Relaxed crystal structures

Ge2MoO6 (C2/c), relaxed in r2SCAN+U:
{"group": "C2/c", "cell": {"a": 9.91, "b": 9.035, "c": 5.649, "beta": 109.71}, "sites": [["Ge", "8f", 0.1961, 0.0879, 0.2373], ["Mo", "4e", 0, 0.4077, 0.25], ["O", "8f", 0.1138, 0.4272, 0.6428], ["O", "8f", 0.1308, 0.0087, 0.4571], ["O", "8f", 0.1357, 0.2683, 0.1957]]}

SnGe2O6 (P42/mnm), relaxed in r2SCAN+U:
{"group": "P4_2/mnm", "cell": {"a": 4.533, "c": 8.93}, "sites": [["Sn", "2a", 0, 0, 0], ["Ge", "4e", 0, 0, 0.333], ["O", "4f", 0.3181, 0.3181, 0], ["O", "8j", 0.299, 0.299, 0.3231]]}

Ge2MoO6 (Pbcn), relaxed in r2SCAN+U:
{"group": "Pbcn", "cell": {"a": 13.404, "b": 5.394, "c": 4.917}, "sites": [["Mo", "4c", 0, 0.1529, 0.25], ["Ge", "8d", 0.1717, 0.3511, 0.7462], ["O", "8d", 0.0966, 0.3914, 0.4236], ["O", "8d", 0.0843, 0.1241, 0.8957], ["O", "8d", 0.2549, 0.1181, 0.5765]]}

GeMoO4 (P2/c), relaxed in r2SCAN+U:
{"group": "P2/c", "cell": {"a": 4.533, "b": 5.441, "c": 4.994, "beta": 90.5}, "sites": [["Mo", "2e", 0, 0.1488, 0.25], ["Ge", "2f", 0.5, 0.6443, 0.25], ["O", "4g", 0.2807, 0.3877, 0.4237], ["O", "4g", 0.2474, 0.1266, 0.9001]]}

GeMo2O5 (C2/c), relaxed in r2SCAN+U:
{"group": "C2/c", "cell": {"a": 10.027, "b": 5.273, "c": 7.328, "beta": 111.24}, "sites": [["Ge", "4a", 0, 0, 0], ["Mo", "8f", 0.1237, 0.4902, 0.2201], ["O", "8f", 0.0805, 0.6891, 0.9559], ["O", "8f", 0.1764, 0.1438, 0.1355], ["O", "4e", 0, 0.8325, 0.25]]}

Ge2MoO6 (P21/c), relaxed in r2SCAN+U:
{"group": "P2_1/c", "cell": {"a": 7.631, "b": 4.428, "c": 5.438, "beta": 103.52}, "sites": [["Mo", "2a", 0, 0, 0], ["Ge", "4e", 0.3426, 0.0088, 0.7885], ["O", "4e", 0.2339, 0.2414, 0.0211], ["O", "4e", 0.8757, 0.2008, 0.2522], ["O", "4e", 0.5552, 0.2264, 0.9021]]}

Ge3Mo2O9 (P-1), relaxed in r2SCAN+U:
{"group": "P-1", "cell": {"a": 5.44, "b": 7.086, "c": 8.805, "alpha": 98.19, "beta": 110.53, "gamma": 108.27}, "sites": [["Ge", "1a", 0, 0, 0], ["Ge", "1c", 0, 0.5, 0], ["Ge", "2i", 0.5418, 0.3463, 0.2048], ["Ge", "2i", 0.5441, 0.8433, 0.1918], ["Mo", "2i", 0.1513, 0.6819, 0.4326], ["Mo", "2i", 0.1334, 0.1794, 0.4276], ["O", "2i", 0.655, 0.3513, 0.0233], ["O", "2i", 0.1619, 0.2988, 0.0765], ["O", "2i", 0.3824, 0.0419, 0.1311], ["O", "2i", 0.8932, 0.9817, 0.1852], ["O", "2i", 0.2099, 0.6865, 0.2108], ["O", "2i", 0.7048, 0.6453, 0.2928], ["O", "2i", 0.9148, 0.3673, 0.3437], ["O", "2i", 0.489, 0.3292, 0.4011], ["O", "2i", 0.7212, 0.0024, 0.4252]]}

GeMoO4 (P21212), relaxed in r2SCAN+U:
{"group": "P2_12_12", "cell": {"a": 5.095, "b": 4.424, "c": 5.478}, "sites": [["Mo", "2a", 0, 0, 0.9005], ["Ge", "2b", 0, 0.5, 0.407], ["O", "4c", 0.1518, 0.2742, 0.1463], ["O", "4c", 0.3288, 0.7381, 0.375]]}

GeMoO4 (P21/c), relaxed in r2SCAN+U:
{"group": "P2_1/c", "cell": {"a": 6.108, "b": 4.552, "c": 5.454, "beta": 124.49}, "sites": [["Mo", "2a", 0, 0, 0], ["Ge", "2b", 0.5, 0, 0], ["O", "4e", 0.3582, 0.2056, 0.1898], ["O", "4e", 0.8312, 0.1827, 0.2003]]}
